Relaxed structures from a DFT study of a free-standing (001) film of 6 cation layers cut from polar orthorhombic (Pca21) HfO2; polar axis c, 1×2 cell, with 2 × (OH⁻ added on the positive face and H⁺ added on the negative face), doped with 1 Mg for Hf and 1 O vacancy per 52 Å² cell

They can include metastable forms, forms that only their symmetry keeps from distorting, and reference structures, such as a clean host or a free molecule. Many lattices were held, and may come from another functional. Learned potentials proposed many of the starting structures, and made any amorphous part.

A film (4 H, 23 Hf, 1 Mg and 49 O atoms), relaxed in r2SCAN+rVV10:
77
Lattice="5.0147 0 0 0 10.4495 0 0 0 30.3" pbc="T T F"
H 1.5 1.928 6.981
O 2.123 1.293 7.365
O 2.675 4.147 7.415
H 3.437 4.765 7.368
O 4.633 5.982 8.046
O 0.578 8.6 8.118
O 0.269 3.215 8.259
O 4.347 0.604 8.651
Hf 3.502 2.451 8.66
Hf 1.168 4.904 8.713
Hf 1.16 10.407 8.748
Hf 4.025 7.688 8.862
O 2.345 6.506 9.703
O 2.75 9.154 9.723
O 2.668 3.869 9.948
O 2.154 1.337 9.963
O 0.396 4.632 10.639
O 4.682 7.199 10.644
O 0.454 9.798 10.689
O 4.489 2.104 10.77
Hf 3.686 0.256 11.075
Hf 1.488 8.053 11.116
Hf 3.605 5.362 11.169
Hf 1.299 2.794 11.251
O 2.318 6.595 12.35
O 2.808 9.198 12.332
O 2.292 1.341 12.429
O 2.716 3.99 12.441
O 4.614 5.87 13.049
O 4.637 0.636 13.065
O 0.424 3.277 13.135
O 0.486 8.463 13.059
Hf 3.738 7.673 13.65
Hf 1.377 10.262 13.646
Hf 3.687 2.409 13.664
Hf 1.34 5.07 13.7
O 2.321 1.237 14.922
O 2.751 3.857 14.922
O 2.325 6.492 14.902
O 2.77 9.081 14.907
O 4.664 1.938 15.528
O 4.667 7.181 15.529
O 0.416 4.579 15.567
O 0.449 9.781 15.57
Hf 3.727 0.182 16.156
Hf 1.387 2.793 16.166
Hf 3.666 5.399 16.178
Hf 1.382 8.002 16.176
O 2.37 1.367 17.414
O 2.711 3.997 17.427
O 2.286 6.602 17.426
O 2.776 9.203 17.447
O 0.374 3.263 18.008
O 4.617 5.93 18.009
O 4.692 0.647 18.051
O 0.411 8.535 18.19
Hf 1.463 10.332 18.609
Hf 1.281 5.018 18.657
Hf 3.677 7.643 18.743
Hf 3.737 2.398 18.78
O 2.219 1.27 19.906
O 2.645 3.854 19.885
O 2.248 6.401 19.884
O 2.591 9.094 20.069
O 4.644 1.866 20.582
O 0.231 4.493 20.606
O 4.6 7.098 20.556
Mg 3.555 0.269 21.137
Hf 1.332 7.837 21.142
Hf 1.415 2.785 21.155
Hf 3.391 5.317 21.284
O 0.24 9.629 21.609
H 0.832 10.312 21.997
O 2.112 1.089 22.401
O 2.508 3.939 22.396
O 2.401 6.83 22.372
H 2.287 1.317 23.319

A film (4 H, 23 Hf, 1 Mg and 49 O atoms), relaxed in r2SCAN+rVV10:
77
Lattice="5.0147 0 0 0 10.4495 0 0 0 30.8" pbc="T T F"
H 1.531 1.877 7.016
O 2.15 1.246 7.411
H 3.461 4.723 7.416
O 2.699 4.105 7.463
O 4.658 5.938 8.095
O 0.6 8.557 8.166
O 0.294 3.172 8.313
O 4.372 0.562 8.704
Hf 3.526 2.409 8.709
Hf 1.193 4.861 8.763
Hf 1.184 10.363 8.797
Hf 4.049 7.643 8.912
O 2.37 6.461 9.757
O 2.775 9.11 9.771
O 2.178 1.295 10.008
O 2.693 3.828 9.997
O 0.422 4.591 10.692
O 4.708 7.154 10.693
O 0.48 9.754 10.739
O 4.512 2.064 10.821
Hf 3.709 0.214 11.122
Hf 3.633 5.319 11.221
Hf 1.514 8.008 11.166
Hf 1.324 2.751 11.301
O 2.346 6.553 12.408
O 2.833 9.152 12.382
O 2.315 1.297 12.471
O 2.742 3.946 12.486
O 4.66 0.596 13.103
O 4.639 5.827 13.111
O 0.507 8.412 13.1
O 0.455 3.236 13.193
Hf 3.714 2.366 13.708
Hf 3.762 7.63 13.709
Hf 1.39 10.214 13.687
Hf 1.376 5.032 13.752
O 2.338 1.191 14.955
O 2.785 3.822 14.96
O 2.353 6.449 14.971
O 2.784 9.038 14.958
O 4.673 1.901 15.585
O 0.456 4.549 15.626
O 4.69 7.137 15.603
O 0.442 9.727 15.584
Hf 3.716 0.13 16.206
Hf 1.42 2.735 16.196
Hf 3.713 5.357 16.227
Hf 1.402 7.985 16.236
O 2.781 3.939 17.442
O 2.371 1.325 17.455
O 2.329 6.562 17.508
O 2.765 9.173 17.515
O 4.72 0.606 18.048
O 0.454 3.255 18.031
O 4.626 5.853 18.161
O 0.443 8.43 18.184
Hf 3.797 2.349 18.694
Hf 1.362 5.001 18.679
Hf 3.686 7.658 18.786
Hf 1.404 10.265 18.805
O 2.382 1.268 19.931
O 2.782 3.806 19.855
O 2.256 6.399 20.057
O 2.765 9.038 20.072
O 4.809 1.962 20.566
O 0.437 4.458 20.589
O 0.388 9.736 20.629
O 4.571 7.06 20.732
Mg 3.754 0.301 21.042
Hf 3.661 5.168 21.073
Hf 1.267 8.009 21.065
Hf 1.586 2.711 21.175
O 2.467 1.237 22.446
O 2.663 4.126 22.373
O 1.886 7.774 22.896
H 2.761 1.567 23.299
H 1.648 7.517 23.784

A film (4 H, 23 Hf, 1 Mg and 49 O atoms), relaxed in r2SCAN+rVV10:
77
Lattice="5.0147 0 0 0 10.4495 0 0 0 30.8" pbc="T T F"
H 1.507 1.87 7.022
O 2.126 1.239 7.417
H 3.436 4.715 7.421
O 2.674 4.097 7.468
O 4.633 5.93 8.099
O 0.574 8.551 8.17
O 0.269 3.165 8.318
O 4.348 0.556 8.713
Hf 3.501 2.402 8.715
Hf 1.168 4.853 8.768
Hf 1.16 10.356 8.803
Hf 4.024 7.636 8.915
O 2.345 6.454 9.761
O 2.75 9.103 9.774
O 2.153 1.289 10.014
O 2.669 3.821 10.002
O 0.398 4.583 10.697
O 4.683 7.147 10.697
O 0.456 9.746 10.744
O 4.487 2.058 10.828
Hf 3.685 0.207 11.126
Hf 3.608 5.312 11.226
Hf 1.49 8.001 11.172
Hf 1.3 2.744 11.307
O 2.322 6.545 12.413
O 2.809 9.145 12.387
O 2.291 1.289 12.477
O 2.718 3.939 12.492
O 4.637 0.589 13.108
O 4.616 5.819 13.116
O 0.483 8.404 13.105
O 0.432 3.229 13.2
Hf 3.69 2.358 13.713
Hf 3.739 7.623 13.714
Hf 1.366 10.206 13.693
Hf 1.352 5.025 13.758
O 2.315 1.183 14.961
O 2.763 3.814 14.966
O 2.33 6.441 14.976
O 2.76 9.03 14.964
O 4.649 1.893 15.59
O 0.434 4.542 15.632
O 4.667 7.129 15.609
O 0.418 9.719 15.589
Hf 3.693 0.122 16.212
Hf 1.397 2.727 16.202
Hf 3.69 5.349 16.233
Hf 1.379 7.977 16.241
O 2.757 3.931 17.447
O 2.348 1.317 17.46
O 2.306 6.554 17.513
O 2.742 9.165 17.521
O 0.431 3.246 18.037
O 4.698 0.598 18.054
O 4.603 5.845 18.166
O 0.42 8.422 18.189
Hf 3.773 2.341 18.7
Hf 1.339 4.992 18.685
Hf 3.663 7.65 18.791
Hf 1.381 10.257 18.811
O 2.359 1.26 19.937
O 2.759 3.797 19.86
O 2.233 6.391 20.063
O 2.742 9.029 20.078
O 4.786 1.953 20.573
O 0.414 4.449 20.594
O 0.365 9.727 20.634
O 4.549 7.052 20.738
Mg 3.732 0.292 21.048
Hf 3.638 5.16 21.078
Hf 1.245 8 21.072
Hf 1.563 2.702 21.182
O 2.639 4.12 22.378
O 2.444 1.229 22.452
O 1.861 7.765 22.905
H 2.733 1.553 23.308
H 1.628 7.46 23.778

A film (4 H, 23 Hf, 1 Mg and 49 O atoms), relaxed in r2SCAN+rVV10:
77
Lattice="5.0147 0 0 0 10.4495 0 0 0 30.8" pbc="T T F"
H 1.48 1.872 7.013
O 2.098 1.241 7.411
H 3.406 4.719 7.416
O 2.644 4.1 7.462
O 4.603 5.933 8.096
O 0.545 8.554 8.164
O 0.24 3.168 8.311
O 4.318 0.558 8.707
Hf 3.472 2.405 8.709
Hf 1.139 4.856 8.763
Hf 1.13 10.359 8.796
Hf 3.994 7.64 8.911
O 2.315 6.458 9.756
O 2.72 9.106 9.77
O 2.123 1.292 10.008
O 2.638 3.824 9.996
O 0.368 4.587 10.692
O 4.653 7.15 10.692
O 0.426 9.749 10.738
O 4.457 2.061 10.821
Hf 3.655 0.21 11.12
Hf 3.578 5.315 11.22
Hf 1.459 8.004 11.166
Hf 1.27 2.747 11.301
O 2.292 6.549 12.407
O 2.779 9.148 12.382
O 2.261 1.292 12.471
O 2.688 3.942 12.486
O 4.606 0.593 13.102
O 4.585 5.823 13.11
O 0.453 8.408 13.1
O 0.401 3.232 13.194
Hf 3.659 2.362 13.708
Hf 3.708 7.626 13.708
Hf 1.336 10.209 13.687
Hf 1.321 5.028 13.752
O 2.284 1.186 14.955
O 2.731 3.818 14.96
O 2.298 6.444 14.97
O 2.729 9.034 14.958
O 4.618 1.896 15.584
O 0.402 4.545 15.627
O 4.634 7.132 15.603
O 0.387 9.723 15.584
Hf 3.66 0.125 16.206
Hf 1.365 2.73 16.196
Hf 3.658 5.352 16.228
Hf 1.346 7.98 16.235
O 2.725 3.934 17.442
O 2.315 1.32 17.454
O 2.272 6.557 17.507
O 2.709 9.168 17.515
O 4.664 0.601 18.048
O 0.398 3.249 18.031
O 4.568 5.848 18.163
O 0.385 8.424 18.183
Hf 3.74 2.343 18.694
Hf 1.305 4.995 18.679
Hf 3.628 7.653 18.786
Hf 1.348 10.259 18.804
O 2.325 1.262 19.931
O 2.725 3.799 19.854
O 2.197 6.393 20.058
O 2.707 9.031 20.074
O 4.752 1.955 20.566
O 0.38 4.452 20.588
O 0.329 9.729 20.627
O 4.512 7.055 20.733
Mg 3.697 0.294 21.042
Hf 3.605 5.161 21.072
Hf 1.207 8.003 21.067
Hf 1.529 2.704 21.175
O 2.412 1.231 22.445
O 2.606 4.121 22.372
O 1.804 7.77 22.904
H 2.704 1.559 23.3
H 1.557 7.504 23.787

A film (4 H, 23 Hf, 1 Mg and 49 O atoms), relaxed in r2SCAN+rVV10:
77
Lattice="5.0147 0 0 0 10.4495 0 0 0 30.3" pbc="T T F"
H 1.448 1.907 7.009
O 2.07 1.273 7.397
O 2.621 4.128 7.448
H 3.383 4.747 7.402
O 4.58 5.96 8.079
O 0.523 8.581 8.151
O 0.215 3.194 8.292
O 4.293 0.584 8.681
Hf 3.449 2.431 8.692
Hf 1.115 4.883 8.746
Hf 1.105 10.388 8.78
Hf 3.969 7.667 8.891
O 2.291 6.485 9.729
O 2.697 9.135 9.754
O 2.101 1.317 9.997
O 2.613 3.848 9.982
O 0.345 4.611 10.677
O 4.627 7.179 10.673
O 0.4 9.782 10.721
O 4.436 2.085 10.801
Hf 3.631 0.238 11.108
Hf 1.434 8.035 11.143
Hf 3.552 5.34 11.198
Hf 1.245 2.771 11.287
O 2.265 6.575 12.372
O 2.754 9.179 12.363
O 2.24 1.323 12.467
O 2.664 3.966 12.473
O 4.583 0.625 13.1
O 4.56 5.847 13.078
O 0.433 8.444 13.078
O 0.373 3.247 13.183
Hf 3.631 2.388 13.709
Hf 1.292 5.052 13.727
Hf 3.684 7.656 13.672
Hf 1.312 10.24 13.678
O 2.704 3.841 14.949
O 2.277 6.475 14.916
O 2.712 9.067 14.942
O 2.262 1.211 14.962
O 4.624 7.159 15.533
O 4.579 1.923 15.63
O 0.378 4.556 15.595
O 0.364 9.772 15.58
Hf 3.631 0.134 16.223
Hf 1.332 2.761 16.188
Hf 3.635 5.401 16.176
Hf 1.33 8.005 16.207
O 2.701 3.97 17.436
O 2.267 6.578 17.436
O 2.27 1.347 17.468
O 2.695 9.189 17.501
O 4.598 5.885 18.018
O 0.384 3.259 18.059
O 0.366 8.493 18.092
O 4.586 0.624 18.186
Hf 3.672 2.452 18.649
Hf 1.287 5.063 18.667
Hf 3.672 7.623 18.794
Hf 1.325 10.218 18.781
O 2.725 3.871 19.893
O 2.259 6.394 19.903
O 2.296 1.311 19.952
O 2.759 9.118 20.064
O 4.701 1.942 20.63
O 0.316 4.489 20.637
O 4.604 7.061 20.554
O 0.407 9.747 20.695
Hf 3.717 0.24 21.007
Mg 1.316 7.875 20.992
Hf 1.515 2.9 21.19
Hf 3.508 5.412 21.185
O 2.566 4.05 22.426
O 2.485 6.915 22.416
O 2.556 1.146 22.519
H 2.099 6.503 23.193
H 2.897 1.609 23.291

A film (4 H, 23 Hf, 1 Mg and 49 O atoms), relaxed in r2SCAN+rVV10:
77
Lattice="5.0147 0 0 0 10.4495 0 0 0 31" pbc="T T F"
H 2.055 1.326 7.022
H 3.246 4.94 7.873
O 2.231 1.205 7.959
O 2.496 4.337 8.037
O 0.039 9.124 8.23
O 4.821 6.241 8.436
O 0.031 3.441 8.608
Hf 3.352 2.634 9.128
Hf 1.09 10.388 9.287
Hf 0.997 4.981 9.409
Hf 4.141 7.797 9.458
O 4.605 1.149 9.884
O 2.572 9.142 10.118
O 2.542 6.507 10.288
O 2.199 1.313 10.567
O 2.608 3.827 10.562
O 0.095 9.225 10.803
O 0.032 6.711 10.967
O 0.186 4.099 11.181
Hf 3.719 0.234 11.572
Hf 1.522 7.968 11.675
Hf 3.639 5.297 11.769
Hf 1.422 2.659 12.116
O 0.362 0.818 12.643
O 2.854 9.215 12.778
O 2.395 6.608 12.928
O 2.678 4.027 13.042
O 2.844 1.374 13.062
O 0.473 8.556 13.43
O 4.705 5.887 13.527
O 0.459 3.232 13.812
Hf 1.522 10.348 14.132
Hf 3.814 7.661 14.21
Hf 1.355 5.031 14.344
Mg 3.717 2.606 14.472
O 2.794 9.118 15.389
O 2.29 1.241 15.51
O 2.372 6.526 15.455
O 2.739 3.939 15.576
O 0.366 9.794 15.819
O 4.739 7.139 15.974
O 4.675 1.925 16.138
O 0.408 4.613 16.217
Hf 3.732 0.228 16.699
Hf 1.37 2.79 16.726
Hf 1.391 8.063 16.657
Hf 3.652 5.44 16.778
O 2.332 1.415 18.003
O 2.74 4.026 18.049
O 2.303 6.676 17.994
O 2.723 9.265 18.061
O 0.3 8.558 18.311
O 4.696 0.755 18.519
O 0.383 3.316 18.65
O 4.609 6.013 18.674
Hf 3.685 2.439 19.232
Hf 1.306 5.108 19.217
Hf 1.323 10.286 19.202
Hf 3.717 7.77 19.376
O 2.308 1.242 20.507
O 2.653 3.837 20.473
O 2.215 6.424 20.513
O 4.925 9.459 20.504
O 2.437 9.107 20.818
O 4.722 1.752 21.24
O 0.2 4.419 21.246
O 4.54 7.035 21.241
Hf 3.742 0.094 21.775
Hf 1.461 2.803 21.754
Hf 3.406 5.301 21.757
Hf 0.941 8.19 21.916
O 2.293 1.143 23.018
O 2.486 4.027 22.99
O 2.226 6.93 23.047
O 4.875 9.427 23.031
H 2.381 1.278 23.966
H 2.13 6.715 23.978

A film (4 H, 23 Hf, 1 Mg and 49 O atoms), relaxed in r2SCAN+rVV10:
77
Lattice="5.0147 0 0 0 10.4495 0 0 0 30.3" pbc="T T F"
H 1.665 1.888 6.998
O 2.271 1.263 7.423
H 3.554 4.751 7.419
O 2.793 4.131 7.472
O 4.76 5.964 8.079
O 0.666 8.616 8.163
O 0.391 3.193 8.322
Hf 3.619 2.453 8.73
O 4.47 0.602 8.795
Hf 1.285 4.889 8.771
Hf 1.292 10.399 8.816
Hf 4.134 7.663 8.896
O 2.459 6.496 9.739
O 2.867 9.141 9.746
O 2.267 1.348 10.019
O 2.787 3.866 10.009
O 0.515 4.623 10.698
O 4.801 7.199 10.679
O 0.614 9.804 10.781
O 4.605 2.117 10.867
Hf 3.837 0.251 11.101
Hf 3.72 5.359 11.238
Hf 1.613 8.028 11.165
Hf 1.418 2.799 11.324
O 2.947 9.192 12.338
O 2.422 6.585 12.384
O 2.448 1.329 12.454
O 2.818 3.983 12.506
O 4.729 5.862 13.069
O 4.775 0.613 13.172
O 0.616 8.475 13.165
O 0.54 3.239 13.26
Hf 1.584 10.26 13.596
Hf 3.788 2.378 13.758
Hf 1.444 5.082 13.759
Hf 3.859 7.657 13.767
O 2.311 1.234 14.945
O 2.435 6.453 14.894
O 2.861 9.161 14.94
O 2.828 3.842 14.982
O 4.73 7.162 15.556
O 4.664 1.842 15.658
O 0.473 4.577 15.691
Hf 1.4 2.764 16.144
Mg 1.485 7.933 16.088
Hf 3.706 5.481 16.202
Hf 3.706 0.079 16.316
O 0.536 9.737 16.47
O 2.309 1.358 17.428
O 2.203 6.544 17.437
O 2.715 3.947 17.459
O 2.807 9.083 17.616
O 0.313 3.244 18.121
O 4.528 5.98 18.149
O 4.467 0.645 18.38
Hf 1.255 5.059 18.527
Hf 1.257 10.217 18.464
Hf 3.578 2.451 18.732
Hf 3.432 7.573 18.878
O 0.235 8.55 19.132
O 2.011 1.245 19.926
O 2.449 3.857 19.929
O 1.981 6.389 19.961
O 2.478 9.129 20.234
O 4.431 1.854 20.747
O 4.984 4.397 20.861
O 4.224 6.98 20.873
Hf 0.857 8.005 21.067
Hf 3.413 0.231 21.209
Hf 1.212 2.81 21.186
Hf 3.187 5.241 21.302
O 4.941 9.591 21.853
O 2.273 3.928 22.499
O 1.965 6.834 22.478
O 2.178 1.203 22.553
H 2.541 1.753 23.258
H 1.603 6.499 23.302

A film (4 H, 23 Hf, 1 Mg and 49 O atoms), relaxed in r2SCAN+rVV10:
77
Lattice="5.0147 0 0 0 10.4495 0 0 0 31" pbc="T T F"
H 1.751 1.487 7.002
O 2.038 1.273 7.894
H 3.174 5.007 7.878
O 2.413 4.398 7.962
O 4.928 9.083 8.268
O 4.961 3.455 8.631
O 4.645 6.263 8.615
Hf 3.219 2.667 9.057
Hf 0.916 10.437 9.245
Hf 0.945 5.015 9.368
Hf 3.984 7.887 9.581
O 4.335 1.107 9.724
O 2.427 9.227 10.113
O 2.341 6.562 10.319
O 1.963 1.405 10.529
O 2.565 3.877 10.525
O 0.018 9.415 10.875
O 0.168 4.313 11.193
O 4.783 6.958 11.198
Hf 3.456 0.28 11.529
Hf 3.528 5.39 11.758
Hf 1.397 8.094 11.814
Hf 1.265 2.746 12.04
O 4.723 1.484 12.504
O 2.952 9.12 12.725
O 2.702 3.959 13.033
O 2.272 6.586 12.973
O 2.338 1.252 13.064
O 4.641 5.884 13.579
O 0.486 8.673 13.553
O 0.475 3.362 13.891
Hf 3.815 7.718 14.199
Hf 3.689 2.443 14.265
Hf 1.344 5.151 14.39
Mg 1.568 10.243 14.427
O 2.466 1.273 15.529
O 2.842 3.896 15.52
O 2.473 6.512 15.502
O 2.922 9.089 15.488
O 4.805 1.878 15.967
O 4.864 7.107 15.961
O 0.522 9.791 16.155
O 0.53 4.603 16.282
Hf 1.469 2.758 16.742
Hf 1.472 8.049 16.718
Hf 3.811 0.167 16.752
Hf 3.764 5.455 16.804
O 2.429 1.394 18.026
O 2.838 3.989 18.022
O 2.414 6.636 18.026
O 2.861 9.236 18.149
O 4.799 0.765 18.531
O 0.457 8.455 18.471
O 0.468 3.284 18.638
O 4.693 5.974 18.693
Hf 1.403 5.086 19.21
Hf 1.399 10.248 19.23
Hf 3.773 2.421 19.269
Hf 3.799 7.74 19.435
O 2.368 1.223 20.532
O 2.721 3.82 20.475
O 2.311 6.389 20.522
O 4.995 9.491 20.566
O 2.507 9.093 20.887
O 0.268 4.403 21.236
O 4.77 1.762 21.268
O 4.621 7.027 21.295
Hf 3.792 0.098 21.822
Hf 1.522 2.794 21.763
Hf 3.482 5.286 21.771
Hf 0.993 8.211 21.98
O 2.549 4.018 22.998
O 2.332 1.148 23.051
O 2.279 6.919 23.07
O 4.916 9.433 23.092
H 2.411 1.292 23.998
H 2.167 6.664 23.99

A film (4 H, 23 Hf, 1 Mg and 49 O atoms), relaxed in r2SCAN+rVV10:
77
Lattice="5.0147 0 0 0 10.4495 0 0 0 30.3" pbc="T T F"
H 1.967 1.923 6.98
H 3.883 4.751 7.318
O 2.583 1.281 7.367
O 3.127 4.132 7.406
O 0.128 6.009 7.89
O 0.701 3.194 8.191
O 1.125 8.59 8.345
O 4.797 0.605 8.702
Hf 3.945 2.478 8.69
Hf 1.592 4.88 8.673
Hf 1.621 0.036 8.789
Hf 4.472 7.645 8.776
O 2.809 6.501 9.541
O 3.272 9.197 9.662
O 3.051 3.875 9.947
O 2.567 1.377 9.976
O 0.772 4.648 10.583
O 0.099 7.215 10.566
O 4.906 2.129 10.742
Hf 1.978 8.015 10.83
O 0.944 9.82 10.886
Hf 4.123 0.281 11.091
Hf 4.004 5.375 11.247
Hf 1.687 2.862 11.297
O 2.617 6.664 12.174
O 3.124 9.144 12.291
O 2.689 1.371 12.369
O 3.086 3.986 12.444
O 4.961 0.672 13.037
O 4.925 5.971 12.992
O 0.728 3.285 13.309
Hf 1.73 10.271 13.44
Mg 1.655 5.128 13.497
Hf 3.958 2.459 13.693
Hf 3.905 7.555 13.706
O 0.672 8.575 13.853
O 2.382 1.203 14.83
O 2.42 6.471 14.779
O 2.921 9.174 14.944
O 2.907 3.869 14.975
O 4.713 1.812 15.583
O 4.675 7.005 15.634
Hf 1.402 7.994 15.885
Hf 1.467 2.771 15.961
Hf 3.604 0.196 16.322
Hf 3.546 5.409 16.277
O 0.317 4.4 16.45
O 0.338 9.642 16.527
O 2.008 6.565 17.321
O 2.066 1.35 17.355
O 2.56 3.846 17.518
O 2.557 9.076 17.568
O 4.332 0.8 18.235
O 4.267 6.017 18.224
Hf 0.988 4.985 18.464
Hf 1.034 10.214 18.519
Hf 3.229 2.389 18.919
Hf 3.134 7.545 18.938
O 4.975 3.371 19.113
O 4.868 8.668 19.179
O 1.748 1.21 19.912
O 1.587 6.422 19.899
O 2.186 3.935 20.023
O 2.121 9.138 20.25
O 3.866 6.952 20.843
O 4.075 1.699 20.866
Hf 0.473 8.005 21.084
Hf 0.715 2.93 21.187
Hf 2.97 0.198 21.401
Hf 2.749 5.254 21.486
O 4.503 4.415 21.599
O 4.509 9.503 21.961
O 1.573 6.881 22.524
O 1.705 1.262 22.598
O 1.853 3.885 22.582
H 2.044 1.974 23.171
H 1.145 6.55 23.32

A film (4 H, 23 Hf, 1 Mg and 49 O atoms), relaxed in r2SCAN+rVV10:
77
Lattice="5.0147 0 0 0 10.4495 0 0 0 30.9" pbc="T T F"
H 2.765 0.921 6.994
H 0.196 8.957 7.33
O 2.66 1.006 7.944
O 2.602 4.198 7.966
O 0.057 9.281 8.223
O 4.982 6.453 8.599
O 0.215 3.261 8.73
Hf 3.384 2.708 8.992
Hf 1.195 4.964 9.132
Mg 1.35 0.001 9.237
Hf 4.101 7.93 9.577
O 2.438 6.604 10.238
O 2.604 9.216 10.227
O 2.201 1.377 10.367
O 2.631 3.923 10.47
O 0.13 9.521 10.754
O 4.597 1.886 10.941
O 0.334 4.594 11.102
O 4.69 7.139 11.315
Hf 3.586 0.268 11.538
Hf 1.257 2.777 11.637
Hf 1.461 8.062 11.642
Hf 3.594 5.372 11.678
O 2.729 9.218 12.848
O 2.258 1.356 12.889
O 2.686 3.964 12.94
O 2.26 6.582 12.878
O 4.63 0.667 13.433
O 0.419 8.517 13.524
O 0.356 3.262 13.555
O 4.569 5.84 13.604
Hf 3.636 2.421 14.148
Hf 3.703 7.65 14.138
Hf 1.31 5.033 14.18
Hf 1.319 10.288 14.152
O 2.291 1.229 15.418
O 2.7 3.838 15.441
O 2.296 6.455 15.403
O 2.747 9.071 15.424
O 4.631 1.918 15.983
O 4.648 7.145 15.978
O 0.391 9.786 16.002
O 0.377 4.558 16.093
Hf 1.342 7.989 16.636
Hf 3.672 0.162 16.658
Hf 1.326 2.774 16.673
Hf 3.64 5.417 16.679
O 2.306 1.376 17.923
O 2.704 3.986 17.943
O 2.289 6.619 17.941
O 2.738 9.225 18.056
O 4.679 0.741 18.438
O 0.337 8.463 18.369
O 0.347 3.287 18.556
O 4.581 5.955 18.589
Hf 1.285 5.082 19.144
Hf 1.287 10.238 19.147
Hf 3.653 2.406 19.166
Hf 3.685 7.719 19.325
O 2.265 1.218 20.436
O 2.623 3.809 20.391
O 2.203 6.386 20.441
O 4.891 9.478 20.477
O 2.401 9.086 20.793
O 4.669 1.75 21.173
O 0.171 4.399 21.156
O 4.52 7.014 21.186
Hf 3.691 0.085 21.728
Hf 1.421 2.783 21.676
Hf 3.38 5.276 21.685
Hf 0.89 8.196 21.882
O 2.449 4.006 22.912
O 2.229 1.136 22.958
O 2.181 6.91 22.98
O 4.811 9.416 22.998
H 2.314 1.283 23.904
H 2.078 6.673 23.906

A film (4 H, 23 Hf, 1 Mg and 49 O atoms), relaxed in r2SCAN+rVV10:
77
Lattice="5.0147 0 0 0 10.4495 0 0 0 30.8" pbc="T T F"
H 3.165 0.762 7.02
H 3.507 4.875 7.747
O 2.768 4.227 7.82
O 2.911 0.941 7.928
O 4.734 6.072 8.333
O 0.372 8.967 8.501
O 0.359 3.175 8.564
Hf 3.554 2.579 9.041
Hf 1.175 4.939 9.058
Hf 4.07 7.787 9.183
Mg 1.494 10.36 9.226
O 2.343 6.525 10.037
O 2.839 9.176 10.164
O 2.276 1.369 10.282
O 2.66 3.904 10.33
O 4.616 1.946 10.8
O 0.329 4.582 10.932
O 4.72 7.197 10.966
O 0.459 9.852 11.123
Hf 3.683 0.235 11.518
Hf 1.313 2.767 11.538
Hf 3.593 5.428 11.516
Hf 1.466 8.122 11.464
O 2.283 6.623 12.705
O 2.292 1.39 12.792
O 2.689 4.016 12.792
O 2.781 9.213 12.764
O 4.618 0.716 13.418
O 0.358 3.293 13.411
O 4.595 5.895 13.375
O 0.448 8.48 13.448
Hf 1.305 5.074 14.032
Hf 3.7 7.678 14.019
Hf 1.326 10.282 14.004
Hf 3.637 2.468 14.058
O 2.264 1.254 15.297
O 2.68 3.877 15.31
O 2.297 6.476 15.26
O 2.74 9.097 15.314
O 4.595 1.969 15.899
O 0.35 4.582 15.927
O 4.643 7.15 15.853
O 0.38 9.813 15.875
Hf 3.658 0.189 16.531
Hf 1.312 2.801 16.545
Hf 1.326 8.018 16.504
Hf 3.626 5.44 16.561
O 2.285 1.402 17.801
O 2.681 4.01 17.815
O 2.271 6.644 17.808
O 2.724 9.251 17.935
O 0.322 8.489 18.239
O 4.66 0.763 18.321
O 0.326 3.321 18.422
O 4.564 5.98 18.466
Hf 3.637 2.428 19.036
Hf 1.269 5.109 19.023
Hf 1.273 10.263 19.021
Hf 3.672 7.749 19.2
O 2.253 1.244 20.312
O 2.611 3.835 20.263
O 2.193 6.414 20.314
O 4.876 9.498 20.351
O 2.387 9.112 20.671
O 4.658 1.775 21.048
O 0.161 4.425 21.027
O 4.508 7.039 21.062
Hf 3.68 0.111 21.603
Hf 1.41 2.807 21.551
Hf 3.368 5.302 21.557
Hf 0.877 8.221 21.759
O 2.218 1.161 22.833
O 2.438 4.032 22.785
O 2.168 6.932 22.854
O 4.799 9.443 22.874
H 2.298 1.303 23.78
H 2.061 6.686 23.777

A film (4 H, 23 Hf, 1 Mg and 49 O atoms), relaxed in r2SCAN+rVV10:
77
Lattice="5.0147 0 0 0 10.4495 0 0 0 30.7" pbc="T T F"
H 3.337 0.601 7.011
H 3.48 4.917 7.668
O 2.919 0.929 7.812
O 2.754 4.263 7.752
O 0.21 9.117 8.105
O 4.753 6.175 8.391
O 0.324 3.202 8.462
Hf 3.54 2.565 8.916
Hf 1.16 4.959 9.001
Mg 1.441 10.324 8.992
Hf 4.193 7.972 9.207
O 2.317 6.497 10.032
O 2.7 9.13 10.029
O 2.218 1.299 10.166
O 2.644 3.846 10.242
O 4.605 1.857 10.663
O 0.231 9.551 10.704
O 0.319 4.506 10.868
O 4.704 7.101 11
Hf 3.626 0.179 11.349
Hf 1.294 2.706 11.433
Hf 3.589 5.373 11.425
Hf 1.463 8.008 11.41
O 2.747 9.17 12.646
O 2.291 1.316 12.683
O 2.696 3.932 12.703
O 2.279 6.54 12.666
O 4.66 0.642 13.209
O 0.369 3.217 13.327
O 4.593 5.808 13.34
O 0.436 8.452 13.337
Hf 3.649 2.387 13.937
Hf 3.714 7.603 13.926
Hf 1.334 10.231 13.931
Hf 1.32 4.993 13.951
O 2.3 1.181 15.201
O 2.706 3.795 15.218
O 2.307 6.404 15.188
O 2.758 9.025 15.217
O 4.638 1.873 15.767
O 4.658 7.089 15.763
O 0.398 9.742 15.784
O 0.376 4.508 15.859
Hf 3.678 0.116 16.444
Hf 1.347 7.943 16.417
Hf 1.333 2.728 16.451
Hf 3.646 5.369 16.466
O 2.311 1.331 17.706
O 2.706 3.939 17.724
O 2.294 6.575 17.725
O 2.743 9.179 17.844
O 4.685 0.696 18.224
O 0.341 8.418 18.15
O 0.348 3.245 18.331
O 4.586 5.909 18.375
Hf 3.658 2.36 18.947
Hf 1.29 5.036 18.929
Hf 1.292 10.191 18.931
Hf 3.69 7.674 19.109
O 2.271 1.173 20.219
O 2.628 3.763 20.173
O 2.208 6.34 20.226
O 4.896 9.43 20.261
O 2.406 9.04 20.58
O 0.176 4.351 20.936
O 4.675 1.704 20.957
O 4.525 6.967 20.972
Hf 3.697 0.039 21.512
Hf 1.426 2.736 21.459
Hf 3.385 5.23 21.469
Hf 0.895 8.149 21.668
O 2.233 1.087 22.74
O 2.453 3.96 22.694
O 2.186 6.862 22.766
O 4.817 9.371 22.783
H 2.303 1.22 23.689
H 2.077 6.617 23.689
